Relaxed structures: amorphous SiO2/HfO2 with an oxide layer of 50% Li and 50% Mo

Each slab has the added oxide between SiO2 below and HfO2 above. Learned potentials melted, quenched and relaxed it. DFT then relaxed only its middle, for up to 12 steps.

A slab (Hf24Li4Mo4O110Si24), relaxed in r2SCAN:
166
Lattice="10.5 0 0 0 10.5 0 0 0 29" pbc="T T F"
O 6.755 5.609 5.23
O 3.919 6.022 5.22
O 9.316 6.219 5.237
O 10.026 8.776 5.237
O 8.464 3.611 5.404
O 1.366 6.71 5.403
O 8.96 0.891 5.619
Si 8.218 5.173 5.803
Si 10.4 7.28 5.804
O 2.693 2.35 5.917
Si 5.292 5.45 5.904
O 5.055 3.831 5.971
O 0.951 0.298 6.084
Si 9.948 10.167 6.087
Si 8.991 2.382 6.324
Si 2.692 6.386 6.255
O 4.995 1.237 6.612
Si 4.161 2.634 6.589
O 0.071 2.704 6.596
Si 1.38 1.749 6.683
O 3.12 7.67 7.149
O 5.299 9.043 7.223
O 2.547 5.173 7.348
O 5.401 6.365 7.27
O 8.339 5.241 7.423
O 10.437 7.407 7.435
O 9.418 9.768 7.585
Si 5.199 0.071 7.738
O 8.08 2.36 7.677
Si 4.609 7.704 7.806
O 3.86 3.095 8.111
O 1.715 1.569 8.246
O 6.625 0.3 8.445
Si 9.597 8.398 8.435
O 3.906 0.121 8.716
Si 3.162 4.442 8.675
O 8.208 7.57 8.704
Si 8.342 5.941 8.863
Si 7.504 1.546 8.967
Li 0.043 0.396 9.178
Si 2.751 1.012 9.375
O 4.923 7.594 9.398
O 4.385 5.115 9.499
O 6.909 5.593 9.516
O 8.788 1.002 9.847
O 2.007 4.341 9.796
O 9.547 5.515 9.821
O 10.326 8.811 9.804
O 6.557 2.356 9.984
Si 5.476 6.168 10.046
O 1.67 0.178 10.257
O 3.36 2.081 10.35
Si 2.064 4.845 11.415
Si 8.861 0.743 11.504
Si 9.708 5.607 11.464
Si 10.1 8.667 11.463
Si 6.358 2.364 11.621
O 5.783 6.339 11.64
O 2.65 6.266 11.67
O 8.812 9.638 11.729
O 9.929 7.163 11.849
Si 1.253 0.34 11.854
O 10.372 1.219 11.881
O 0.462 4.696 11.853
Si 3.446 2.205 11.967
O 6.223 3.868 12.048
O 7.683 1.584 12.18
O 4.98 1.741 12.195
O 8.32 5.257 12.17
O 0.87 9.322 12.23
O 2.891 3.67 12.26
Si 6.732 5.308 12.534
O 2.461 1.055 12.599
Li 3.481 7.275 12.959
O 6.144 10.163 13.599
O 6.484 5.491 14.08
O 3.933 8.665 14.248
Mo 4.903 10.031 14.747
O 3.966 1.199 14.876
O 2.941 3.845 15.279
O 0.58 8.092 15.426
O 7.896 3.581 15.711
Mo 7.119 5.237 15.922
O 8.493 6.237 15.865
Mo 3.657 2.558 16.124
O 9.679 10.491 16.119
Li 9.829 4.84 16.19
O 5.694 9.954 16.317
O 1.912 10.304 16.283
O 0.035 3.163 16.389
O 5.252 3.288 16.443
O 5.695 6.287 16.435
Hf 9.084 1.836 16.572
Mo 0.588 9.282 16.638
Li 3.708 5.485 16.757
O 2.542 2.327 17.508
O 7.492 1.716 17.866
O 7.196 4.899 17.928
O 1.847 8.277 17.945
O 1.97 5.159 18.066
O 9.883 8.352 18.087
O 9.924 5.095 18.18
O 7.106 8.449 18.207
O 4.829 1.433 18.252
O 10.066 1.635 18.295
O 4.58 8.448 18.306
Hf 0.702 3.413 18.365
O 4.668 4.953 18.356
Hf 5.855 10.08 18.455
Hf 5.95 3.205 18.559
Hf 0.698 6.76 18.641
Hf 5.889 6.791 18.559
O 2.191 10.406 19.604
Hf 3.313 1.483 19.729
Hf 8.546 4.984 19.733
Hf 3.12 8.639 19.692
Hf 8.593 8.582 19.667
Hf 8.671 1.441 19.762
O 2.153 3.207 19.837
Hf 3.263 5.026 19.779
O 7.348 10.365 19.778
O 7.409 3.261 19.944
O 7.402 6.658 19.897
O 9.962 3.356 20.141
O 2.114 6.804 20.055
O 4.693 3.227 20.192
O 4.653 6.71 20.199
O 9.895 6.778 20.201
O 4.662 10.221 20.18
O 9.776 10.235 20.235
O 3.493 1.509 21.846
O 8.743 1.514 21.844
O 3.497 5.01 21.847
O 8.746 5.016 21.846
O 3.498 8.515 21.849
O 8.75 8.508 21.847
O 0.768 1.509 22.04
O 6.017 1.511 22.043
O 0.771 5.01 22.042
O 6.021 5.011 22.041
O 0.776 8.509 22.041
O 6.024 8.508 22.043
Hf 4.903 3.261 22.33
Hf 10.154 3.26 22.328
Hf 4.907 6.76 22.331
Hf 10.156 6.761 22.331
Hf 4.904 10.259 22.331
Hf 10.156 10.258 22.327
Hf 2.239 1.508 23.429
Hf 7.488 1.51 23.428
Hf 2.239 5.007 23.431
Hf 7.491 5.01 23.43
Hf 2.242 8.509 23.432
Hf 7.493 8.509 23.431
O 3.53 3.259 23.799
O 8.781 3.262 23.797
O 3.533 6.757 23.8
O 8.784 6.76 23.802
O 3.533 10.261 23.804
O 8.783 10.262 23.795
O 1.09 3.257 23.857
O 6.34 3.262 23.858
O 1.092 6.76 23.86
O 6.343 6.759 23.86
O 1.091 10.258 23.856
O 6.342 10.258 23.857

A slab (Hf24Li4Mo4O110Si24), relaxed in r2SCAN:
166
Lattice="10.5 0 0 0 10.5 0 0 0 29" pbc="T T F"
O 9.346 1.275 5.336
O 10.116 6.56 5.322
O 10.09 9.16 5.252
O 9.196 4.045 5.468
O 2.081 8.043 5.561
Si 0.441 7.893 5.833
O 7.469 5.895 6.002
Si 9.2 10.285 6.028
Si 9.087 5.543 6.113
O 7.614 9.796 6.124
O 4.703 9.292 6.152
O 5.853 1.203 6.318
Si 9.341 2.633 6.257
O 4.55 5.86 6.309
Si 3.198 8.731 6.634
Si 6.062 10.117 6.664
O 5.995 3.833 6.779
Si 6.083 5.442 6.775
O 8.076 2.392 7.237
O 0.166 2.857 7.159
O 2.293 9.936 7.228
Si 6.465 2.39 7.261
O 10.027 10.475 7.433
Si 3.392 6.002 7.51
O 0.282 7.858 7.475
O 1.754 5.787 7.576
O 9.614 5.577 7.69
O 3.493 7.612 7.787
Si 1.002 10.329 8.128
O 6.267 6.156 8.218
Si 0.398 6.431 8.286
O 6.15 9.936 8.28
O 3.85 4.76 8.48
O 1.461 1.271 8.709
Si 0.568 2.601 8.701
O 6.029 2.026 8.779
O 1.476 3.761 9.336
Si 6.313 0.586 9.435
O 0.869 9.486 9.545
O 9.81 2.214 9.613
Si 2.956 4.225 9.745
Si 6.202 6.587 9.763
O 0.266 6.493 9.862
O 5.662 8.088 10.082
O 7.737 0.688 10.183
O 3.23 8.787 10.301
O 7.679 6.507 10.37
O 5.143 0.19 10.471
O 3.8 3.098 10.555
O 2.786 5.531 10.719
O 5.317 5.614 10.715
Si 8.844 1.725 10.782
Si 4.7 9.166 10.769
Si 1.76 9.212 10.875
O 8.362 3.137 11.367
Si 0.249 6.622 11.513
Si 4.039 5.707 11.714
O 1.194 7.959 11.756
Si 7.847 6.636 11.985
O 2.059 10.361 11.953
O 9.47 0.918 12.062
Si 4.421 3.012 12.062
O 9.32 7.231 12.104
O 6.023 2.929 12.166
O 0.584 5.384 12.396
O 4.793 9.263 12.459
Si 7.44 3.599 12.6
O 6.748 7.64 12.64
O 7.521 5.212 12.672
O 4.088 6.978 12.653
O 4.097 4.467 12.757
O 3.739 1.93 12.964
Si 5.292 7.871 13.29
Hf 3.364 0.082 13.49
Li 1.094 8.241 13.744
Li 0.083 4.387 13.789
Mo 9.454 0.565 13.91
O 7.978 3.079 14.023
O 10.318 9.605 14.046
O 1.793 3.755 14.607
O 2.556 9.042 14.593
O 7.887 0.195 14.705
Li 4.344 4.523 14.68
O 10.39 1.744 14.762
O 4.881 10.421 14.804
O 5.272 7.699 14.863
O 8.337 7.456 15.019
O 2.511 1.089 15.278
O 6.011 4.988 15.41
O 3.172 5.818 15.439
O 9.443 4.916 15.584
O 0.649 7.119 15.586
Mo 1.978 2.711 15.935
Hf 7.48 3.771 15.903
Hf 6.319 0.205 16.093
O 6.378 2.176 16.137
Mo 9.329 6.65 16.118
Hf 2.874 9.787 16.38
Hf 5.941 6.746 16.509
Mo 2.115 6.537 16.56
O 3.421 3.331 16.831
O 6.73 8.701 16.934
O 0.61 2.975 17.043
O 7.686 5.757 17.058
O 2.965 7.919 17.304
O 1.203 10.207 17.277
O 4.528 10.466 17.335
O 1.411 5.396 17.693
O 9.29 7.53 17.716
O 4.722 5.825 17.819
O 7.747 0.44 17.861
O 7.901 3.435 18.042
Hf 4.44 3.97 18.652
Hf 7.819 8.931 18.671
O 2.141 1.9 18.98
O 5.376 2.199 19
Hf 0.927 3.551 19.014
Hf 0.895 0.28 19.134
Hf 7.894 5.384 19.109
O 6.952 7.191 19.135
Hf 8.018 1.815 19.181
Hf 4.461 0.459 19.255
O 9.997 1.941 19.279
O 2.769 4.335 19.638
O 9.726 4.628 19.647
O 9.585 9.725 19.601
O 6.157 4.602 19.692
Li 5.101 6.798 19.683
O 2.715 9.915 19.678
O 6.129 9.855 19.665
O 0.938 0.642 21.309
O 4.449 0.637 21.314
O 7.949 0.641 21.311
O 0.932 5.89 21.306
O 4.448 5.886 21.308
O 7.937 5.892 21.309
O 0.938 3.366 21.5
O 4.441 3.36 21.498
O 7.938 3.365 21.502
O 0.943 8.616 21.496
O 4.446 8.613 21.501
O 7.944 8.615 21.506
Hf 2.689 4.48 21.787
Hf 6.19 4.484 21.792
Hf 9.687 4.484 21.79
Hf 2.694 9.732 21.793
Hf 6.197 9.732 21.795
Hf 9.694 9.736 21.793
Hf 0.939 1.899 22.891
Hf 4.442 1.899 22.893
Hf 7.941 1.899 22.892
Hf 0.94 7.15 22.886
Hf 4.443 7.146 22.89
Hf 7.943 7.146 22.894
O 2.691 0.607 23.26
O 6.198 0.608 23.264
O 9.694 0.608 23.267
O 2.69 3.048 23.318
O 6.187 3.05 23.321
O 9.689 3.05 23.32
O 2.69 5.857 23.252
O 6.192 5.857 23.266
O 9.688 5.858 23.262
O 2.691 8.297 23.318
O 6.191 8.298 23.323
O 9.697 8.299 23.32

A slab (Hf24Li4Mo4O110Si24), relaxed in r2SCAN:
166
Lattice="10.5 0 0 0 10.5 0 0 0 29" pbc="T T F"
O 8.869 8.301 5.17
O 10.175 5.834 5.291
O 0.759 0.532 5.427
O 6.502 7.397 5.417
O 6.655 10.052 5.42
O 0.396 3.266 5.473
O 6.299 2.237 5.556
O 8.28 4 5.571
O 0.887 8.255 5.732
Si 7.415 8.677 5.814
Si 10.03 7.358 5.858
Si 9.808 4.388 5.966
O 5.803 4.938 5.969
Si 6.811 3.659 6.163
Si 0.844 1.93 6.278
Si 6.358 0.833 6.401
Si 0.954 9.727 6.413
Si 6.037 6.415 6.612
O 2.39 1.992 6.841
O 4.859 0.7 7.117
O 2.43 9.941 7.081
O 7.738 0.859 7.3
O 4.779 7.23 7.254
O 9.678 7.114 7.421
O 10.159 9.803 7.435
O 10.222 1.77 7.478
O 7.6 8.695 7.457
Si 3.263 0.778 7.551
O 9.866 4.404 7.58
O 6.827 3.411 7.759
O 7.197 6.24 7.771
Si 9.21 0.554 7.947
Si 8.287 7.394 8.189
O 2.878 5.903 8.322
O 4.265 3.652 8.578
Si 3.914 7.117 8.597
O 1.544 3.845 8.93
Si 5.818 3.375 8.994
Si 10.432 4.021 9.023
Si 2.982 4.5 9.115
O 3.117 0.92 9.168
O 3.046 8.345 9.19
O 8.94 0.286 9.517
O 5.943 1.897 9.625
O 8.608 7.603 9.744
O 10.044 2.684 9.855
O 4.879 6.718 9.855
O 9.804 5.179 9.974
O 6.336 4.43 10.084
O 0.732 8.019 10.454
Si 2.3 8.36 10.645
O 3.268 4.812 10.696
Si 2.877 0.837 10.784
Si 9.684 7.868 10.954
Si 8.68 0.204 11.124
Si 5.862 1.503 11.186
Si 4.166 6.091 11.183
O 2.412 9.849 11.226
O 1.705 1.874 11.262
Si 0.148 2.406 11.354
O 7.092 0.477 11.465
O 4.334 1.054 11.511
Si 9.489 5.077 11.582
O 9.137 9.231 11.631
Si 6.441 4.407 11.708
O 3.068 7.254 11.656
O 9.632 1.27 11.899
O 7.965 4.768 12.042
O 9.743 6.63 12.022
O 6.034 2.859 12.098
O 10.478 3.874 12.078
O 5.307 5.509 12.193
Li 2.431 7.334 13.904
Li 5.198 2.469 14.095
O 0.72 2.663 14.4
O 3.639 8.675 14.398
O 6.74 3.49 14.543
O 3.606 2.322 15.057
Mo 1.899 2.771 15.63
O 7.793 6.354 15.79
O 2.26 6.958 15.803
O 5.072 6.983 16.057
Mo 3.449 8.267 16.1
Mo 6.857 3.16 16.244
O 5.925 1.624 16.285
O 1.723 4.233 16.645
O 8.552 3.444 16.655
O 2.334 9.559 16.677
O 4.91 9.65 16.703
Hf 3.94 0.942 16.847
O 1.852 1.424 16.762
O 5.704 4.5 16.813
Mo 6.529 6.416 16.907
Li 0.77 6.383 17.027
O 6.795 7.832 17.982
O 3.949 2.494 18.212
O 0.529 7.754 18.285
O 3.608 7.921 18.319
O 7.002 2.829 18.544
O 0.021 5.267 18.545
O 0.073 2.778 18.569
O 7.116 5.41 18.556
O 7.001 10.434 18.65
O 3.604 0.029 18.664
O 3.574 5.11 18.716
O 0.136 10.42 18.666
Hf 1.74 9.241 18.823
Hf 5.375 9.307 18.809
Hf 8.897 3.888 18.871
Hf 1.718 4.055 18.854
Hf 5.311 3.954 19.02
Li 8.899 9.474 19.027
Hf 0.093 6.747 20.009
O 8.826 7.8 20.015
Hf 0.056 1.296 20.074
Hf 7.131 1.292 20.105
Hf 3.581 6.668 20.065
Hf 3.602 1.401 20.175
O 1.973 2.583 20.185
Hf 7.207 6.727 20.18
O 5.412 7.784 20.192
O 8.805 2.542 20.311
O 5.293 2.556 20.446
O 1.907 7.85 20.378
O 1.765 5.313 20.499
O 8.809 5.253 20.518
O 1.873 0.053 20.561
O 8.829 0.111 20.614
O 5.379 5.29 20.568
O 5.301 10.498 20.558
O 0.086 1.191 22.218
O 3.59 1.186 22.217
O 7.095 1.19 22.221
O 0.09 6.441 22.23
O 3.592 6.436 22.226
O 7.098 6.439 22.225
O 0.093 3.914 22.425
O 3.59 3.91 22.415
O 7.095 3.913 22.42
O 0.094 9.161 22.418
O 3.595 9.159 22.412
O 7.098 9.162 22.415
Hf 1.843 5.028 22.713
Hf 5.343 5.027 22.706
Hf 8.844 5.03 22.714
Hf 1.845 10.276 22.697
Hf 5.346 10.277 22.701
Hf 8.845 10.28 22.703
Hf 0.092 2.438 23.808
Hf 3.591 2.439 23.803
Hf 7.092 2.441 23.807
Hf 0.095 7.695 23.812
Hf 3.596 7.693 23.807
Hf 7.097 7.693 23.808
O 1.84 1.145 24.168
O 5.342 1.146 24.174
O 8.842 1.148 24.178
O 1.844 3.587 24.24
O 5.339 3.587 24.23
O 8.842 3.59 24.24
O 1.845 6.4 24.184
O 5.347 6.397 24.178
O 8.844 6.4 24.188
O 1.848 8.842 24.231
O 5.346 8.839 24.229
O 8.846 8.844 24.235

A slab (Hf24Li4Mo4O110Si24), relaxed in r2SCAN:
166
Lattice="10.5 0 0 0 10.5 0 0 0 29" pbc="T T F"
O 4.819 0.511 5.208
O 2.461 5.691 5.372
O 5.513 8.206 5.36
O 10.147 10.12 5.449
O 2.208 0.648 5.536
O 5.112 5.533 5.549
O 7.657 6.452 5.513
O 1.726 8.403 5.475
O 7.354 10.024 5.476
O 3.628 3.132 5.562
O 10.402 6.494 5.742
Si 5.764 9.775 5.804
Si 3.611 1.467 5.885
Si 3.704 4.766 5.975
Si 6.106 6.777 5.952
Si 1.471 6.856 6.01
Si 1.202 9.896 5.955
Si 8.765 9.824 6.293
Si 8.962 6.721 6.484
O 8.879 8.307 6.889
O 5.441 9.821 7.411
O 8.666 0.412 7.483
O 3.866 1.414 7.485
O 8.414 3.063 7.63
O 3.632 4.993 7.596
O 1.766 6.825 7.619
O 6.324 6.992 7.558
O 1.096 9.805 7.559
O 8.94 5.704 7.764
Si 5.03 0.634 8.302
Si 7.987 1.631 8.28
O 6.371 1.542 8.352
Si 3.048 6.274 8.44
Si 8.961 4.293 8.56
O 4.09 7.516 8.639
O 0.04 3.918 8.921
Si 5.664 7.318 8.971
Si 0.97 10.221 9.117
O 0.856 1.342 9.254
O 8.63 1.355 9.685
O 7.734 4.29 9.749
O 10.15 9.549 9.743
O 2.659 5.546 9.793
O 6.418 8.477 9.79
O 5.786 6.017 9.877
O 4.859 0.604 9.981
Si 0.618 2.783 9.983
O 2.211 9.706 10.07
O 4.806 3.747 10.188
O 2.179 3.073 10.417
Si 6.241 4.595 10.433
Si 3.277 4.277 10.595
Li 3.141 1.057 10.994
Si 8.754 1.649 11.241
O 10.009 2.727 11.213
Si 6.953 8.547 11.338
Si 9.825 9.415 11.332
Si 5.773 0.894 11.438
O 8.561 8.44 11.417
O 7.138 1.909 11.566
Si 2.257 9.061 11.646
O 3.037 7.63 11.716
O 6.375 9.961 11.864
O 9.339 0.339 11.976
O 0.672 8.884 12.045
O 6.328 4.706 12.056
O 3.22 4.84 12.078
O 6.482 7.334 12.227
O 4.745 1.599 12.445
O 2.995 10.223 12.458
Si 3.154 6.329 12.753
Si 6.139 6.02 13.09
O 1.891 2.152 13.171
Li 6.009 2.958 13.263
O 4.597 6.286 13.504
O 1.921 6.422 13.729
Mo 3.103 1.249 13.927
O 7.036 5.649 14.323
O 7.09 2.135 14.591
O 2.297 0.29 15.052
O 3.884 2.542 15.074
O 6.633 8.134 15.42
O 3.715 8.188 15.387
Hf 2.028 7.093 15.606
O 0.407 8.057 15.793
Li 8.878 8.624 15.807
O 2.692 4.862 15.917
O 5.114 10.494 15.984
Mo 7.745 2.423 16.166
O 8.219 4.098 16.296
O 5.466 4.365 16.338
Hf 7.142 6.114 16.309
Mo 5.188 8.738 16.295
O 9.161 1.424 16.471
Mo 3.867 3.781 16.624
O 8.807 6.932 16.685
O 5.39 6.932 17.253
O 1.846 6.775 17.549
O 6.614 2.007 17.593
O 9.112 9.376 17.657
O 3.752 2.222 17.778
O 6.412 9.461 17.836
O 0.93 2.154 17.876
Hf 10.377 7.681 17.854
O 3.973 9.204 17.88
O 1.146 9.42 18.092
Hf 4.963 0.477 18.206
Hf 10.316 0.481 18.179
O 7.19 5.553 18.309
Li 10.467 3.755 18.44
O 3.637 4.739 18.364
O 10.378 5.683 18.68
Hf 5.289 6.034 19.098
Hf 1.979 5.801 19.335
Hf 7.707 9.284 19.315
O 8.685 0.703 19.375
Hf 2.229 2.105 19.376
Hf 2.622 9 19.414
Hf 7.404 2.404 19.544
O 8.903 3.639 19.477
O 8.928 7.67 19.511
O 3.477 0.431 19.594
O 3.6 7.126 19.597
Hf 8.593 5.668 19.663
O 0.915 0.648 19.946
O 6.18 0.592 19.876
O 1.377 3.92 19.905
O 1.088 7.595 19.933
O 6.087 3.988 19.962
O 6.288 7.548 19.964
O 2.24 5.759 21.549
O 2.245 2.26 21.55
O 7.497 2.26 21.568
O 7.493 5.764 21.567
O 2.246 9.273 21.551
O 7.501 9.27 21.568
O 4.971 2.263 21.76
O 10.215 2.26 21.754
O 4.967 5.764 21.754
O 10.212 5.759 21.751
O 4.972 9.265 21.759
O 10.218 9.262 21.756
Hf 0.832 0.512 22.036
Hf 0.829 4.01 22.034
Hf 6.083 4.013 22.05
Hf 0.827 7.511 22.032
Hf 6.087 0.513 22.053
Hf 6.082 7.513 22.051
Hf 3.492 2.262 23.141
Hf 3.491 5.762 23.138
Hf 8.747 5.758 23.15
Hf 3.495 9.265 23.139
Hf 8.749 2.258 23.151
Hf 8.752 9.26 23.151
O 2.201 0.517 23.512
O 7.455 0.513 23.529
O 2.198 4.013 23.507
O 7.451 4.011 23.524
O 2.198 7.514 23.501
O 7.452 7.513 23.524
O 4.641 0.512 23.573
O 9.899 0.509 23.571
O 4.638 4.015 23.568
O 9.894 4.009 23.568
O 4.637 7.513 23.569
O 9.895 7.507 23.566

A slab (Hf24Li4Mo4O110Si24), relaxed in r2SCAN:
166
Lattice="10.5 0 0 0 10.5 0 0 0 29" pbc="T T F"
O 3.032 5.545 5.243
O 3.666 2.724 5.32
O 1.016 7.548 5.278
O 8.821 7.913 5.544
O 10.329 9.98 5.468
O 4.324 0.111 5.704
O 6.169 8.656 5.668
O 1.853 0.997 5.851
O 6.963 6.157 5.908
Si 2.386 6.914 5.925
O 3.54 8.05 5.906
Si 10.304 8.427 5.946
O 9.912 2.078 5.964
Si 3.625 4.202 6.009
Si 3.38 1.358 6.171
Si 7.364 7.682 6.212
Si 4.714 9.126 6.249
Si 0.332 0.782 6.287
O 7.902 3.769 6.396
O 5.187 4.408 6.377
O 10.488 4.592 6.688
Si 9.413 3.357 6.832
Si 6.7 4.818 6.754
O 2.556 3.998 7.233
O 1.871 6.428 7.409
Si 1.29 4.928 7.645
O 10.494 8.426 7.577
O 3.558 1.579 7.778
O 7.48 7.823 7.811
O 0.295 0.471 7.89
O 4.841 9.188 7.85
O 9.469 2.91 8.392
O 6.757 5.049 8.365
Si 10.331 9.633 8.666
O 6.967 2.301 8.855
O 4.723 3.605 8.992
O 0.808 4.737 9.142
Si 7.517 8.731 9.134
O 8.809 9.701 9.129
Si 3.882 2.197 9.209
Si 6.379 3.671 9.289
Si 4.89 9.872 9.307
Li 3.975 5.333 9.367
O 6.491 9.932 9.497
Si 10.012 3.877 9.681
O 4.468 0.823 9.849
Li 7.605 1.028 9.984
O 0.682 9.12 10.007
O 2.595 2.517 10.11
O 4.148 8.719 10.135
O 7.273 7.681 10.298
O 9.062 4.955 10.453
O 0.149 2.948 10.823
O 6.502 3.911 10.899
O 3.78 5.392 11.056
O 9.05 0.784 11.418
Si 1.631 2.659 11.399
Si 0.85 8.241 11.421
O 0.007 6.855 11.468
Si 4.013 8.467 11.728
O 6.191 1.433 11.909
Si 9.261 5.819 11.882
Si 6.86 7.782 11.867
O 2.424 8.1 11.883
O 5.272 7.47 12.129
O 1.363 1.264 12.217
Si 6.27 3.062 12.266
O 2.244 3.711 12.436
Si 3.617 4.629 12.394
O 7.956 6.723 12.404
O 7.021 9.342 12.393
O 4.446 9.885 12.444
Mo 10.226 0.451 12.611
O 0.146 9.149 12.603
Si 5.926 0.037 12.724
O 4.829 3.574 12.891
O 9.501 4.822 13.109
O 7.43 3.291 13.325
O 3.483 5.674 13.67
O 9.601 0.886 14.11
O 6.036 0.48 14.269
Mo 8.39 4.301 14.737
O 0.96 5.791 15.027
O 8.179 5.96 15.116
Li 5.091 3.331 15.202
Mo 2.614 5.67 15.295
O 3.767 10.028 15.499
O 9.656 3.624 15.731
O 6.906 3.742 15.784
Li 7.869 7.615 15.829
Mo 5.328 0.007 15.946
O 3.193 4.034 15.923
O 6.494 9.072 16.14
O 3.127 7.091 16.178
O 5.342 1.674 16.683
O 1.344 2.211 17.71
O 8.444 2.156 17.746
O 8.392 7.434 17.735
O 1.33 4.744 17.782
O 1.356 9.865 17.837
Hf 6.796 3.412 17.873
O 4.905 4.361 17.923
O 8.408 4.671 17.864
O 1.26 7.43 17.904
O 4.971 7.381 17.929
O 4.867 9.887 17.868
Hf 10.117 3.338 18.02
Hf 2.947 3.512 17.968
O 8.446 9.896 17.955
Hf 3.083 8.408 18.087
Hf 6.671 8.553 18.239
Hf 10.123 8.621 18.307
Hf 1.425 0.761 19.238
O 3.321 1.862 19.166
Hf 8.39 0.819 19.315
O 6.486 1.863 19.265
Hf 4.937 5.89 19.335
Hf 4.887 0.665 19.433
Hf 1.313 6 19.378
Hf 8.382 5.982 19.363
O 10.165 1.876 19.517
O 3.125 7.056 19.551
O 6.683 7.086 19.666
O 10.066 7.156 19.708
O 3.057 4.568 19.753
O 6.683 4.566 19.759
O 10.15 4.575 19.764
O 3.136 9.808 19.776
O 6.624 9.85 19.831
O 10.187 9.886 19.85
O 1.384 0.481 21.471
O 4.891 0.483 21.466
O 8.394 0.477 21.475
O 1.381 5.729 21.471
O 4.89 5.728 21.467
O 8.386 5.728 21.471
O 1.385 3.204 21.66
O 4.888 3.207 21.66
O 8.385 3.2 21.66
O 1.389 8.456 21.663
O 4.893 8.458 21.651
O 8.395 8.453 21.662
Hf 3.142 9.576 21.949
Hf 6.645 9.576 21.949
Hf 3.135 4.324 21.953
Hf 6.639 4.325 21.954
Hf 10.134 4.323 21.953
Hf 10.142 9.576 21.96
Hf 4.889 1.741 23.049
Hf 4.889 6.993 23.044
Hf 1.387 1.74 23.052
Hf 8.387 1.739 23.055
Hf 1.386 6.99 23.052
Hf 8.388 6.988 23.053
O 3.143 0.452 23.417
O 6.639 0.452 23.419
O 10.142 0.451 23.432
O 3.136 5.704 23.417
O 6.639 5.702 23.423
O 10.136 5.699 23.423
O 3.136 2.893 23.48
O 6.637 2.893 23.484
O 10.135 2.891 23.48
O 3.142 8.143 23.474
O 6.637 8.144 23.475
O 10.139 8.141 23.488
